Relaxed structures: In0.25Ga0.75As/In0.5Al0.5As0.875Sb0.125 on InP(001)

Each layer is strained to the substrate's lattice, and an alloy is one quasirandom cell.

A superlattice of the two layers (Al12As45Ga17In19Sb3), relaxed in r2SCAN:
96
Lattice="8.3226 0 0 0 8.3226 0 0 0 34.8287" pbc="T T T"
Ga 8.297 4.175 0.64
Ga 4.159 0 0.718
Ga 4.17 4.163 0.703
In 8.318 8.306 0.67
As 2.057 4.156 1.979
As 2.164 0.005 2.094
As 6.247 4.169 2.102
As 6.159 8.32 2.176
Ga 6.228 2.096 3.541
Ga 6.226 6.23 3.521
In 2.081 2.112 3.584
In 2.087 6.211 3.574
As 4.261 2.093 5.035
As 8.213 2.082 5.023
As 4.277 6.228 5.005
As 8.2 6.241 4.987
Ga 4.217 4.177 6.364
Ga 8.259 4.18 6.364
Ga 4.217 8.305 6.367
Ga 8.264 8.304 6.365
As 2.089 4.249 7.637
As 2.078 8.232 7.66
As 6.243 -0.001 7.8
As 6.227 4.162 7.778
In 2.099 2.091 9.132
Ga 6.232 2.097 9.138
Ga 2.097 6.225 9.112
Ga 6.232 6.225 9.132
As 8.215 2.173 10.546
As 4.185 6.244 10.525
As 8.31 6.152 10.459
As 4.277 2.073 10.605
Ga 4.213 4.175 11.918
Ga 8.265 4.183 11.944
Ga 4.241 8.305 11.943
In 8.253 8.301 11.956
As 2.189 0.002 13.245
As 2.093 4.162 13.18
As 6.216 4.18 13.406
As 6.146 8.312 13.523
In 2.117 2.091 14.763
In 2.123 6.234 14.762
Ga 6.196 2.118 14.854
Ga 6.196 6.212 14.852
As 8.264 2.149 16.217
As 8.257 6.179 16.2
As 4.21 2.078 16.347
As 4.225 6.246 16.333
Al 0.094 4.174 17.593
Al 4.085 4.172 17.655
Al 4.175 8.313 17.72
In 8.306 8.315 17.739
Sb 6.269 4.149 19.071
As 2.073 4.25 19.072
As 6.124 0.006 19.19
As 2.193 8.24 19.186
Al 2.103 6.216 20.6
In 2.114 2.115 20.652
In 6.206 2.038 20.806
In 6.222 6.279 20.777
As 0.152 6.255 22.103
As 0.04 2.064 22.245
As 4.008 6.128 22.164
As 4.118 2.175 22.35
In 0.049 4.201 23.74
Al 4.121 4.219 23.705
In 4.112 8.25 23.704
In 0.067 8.277 23.761
As 6.121 4.297 25.131
As 6.228 8.196 25.241
As 2.218 4.186 25.258
As 2.115 8.297 25.363
Al 2.213 2.09 26.59
In 6.113 2.114 26.621
Al 2.12 6.227 26.677
Al 6.202 6.212 26.68
As 0.017 6.155 27.979
Sb 0.114 2.172 28.111
As 4.142 6.265 28.101
As 4.024 2.053 28.221
Al 4.026 4.2 29.466
Al 0.157 4.32 29.58
In 0.028 8.197 29.636
Al 4.11 8.278 29.588
Sb 6.218 4.183 30.878
As 2.138 4.314 31.042
As 6.117 8.294 30.999
As 2.189 8.195 31.145
In 2.117 2.118 32.536
In 6.201 2.036 32.576
Al 2.142 6.224 32.618
In 6.172 6.276 32.635
As 0.085 6.156 33.998
As 8.321 2.166 34.065
As 4.16 2.077 34.193
As 4.069 6.246 34.177
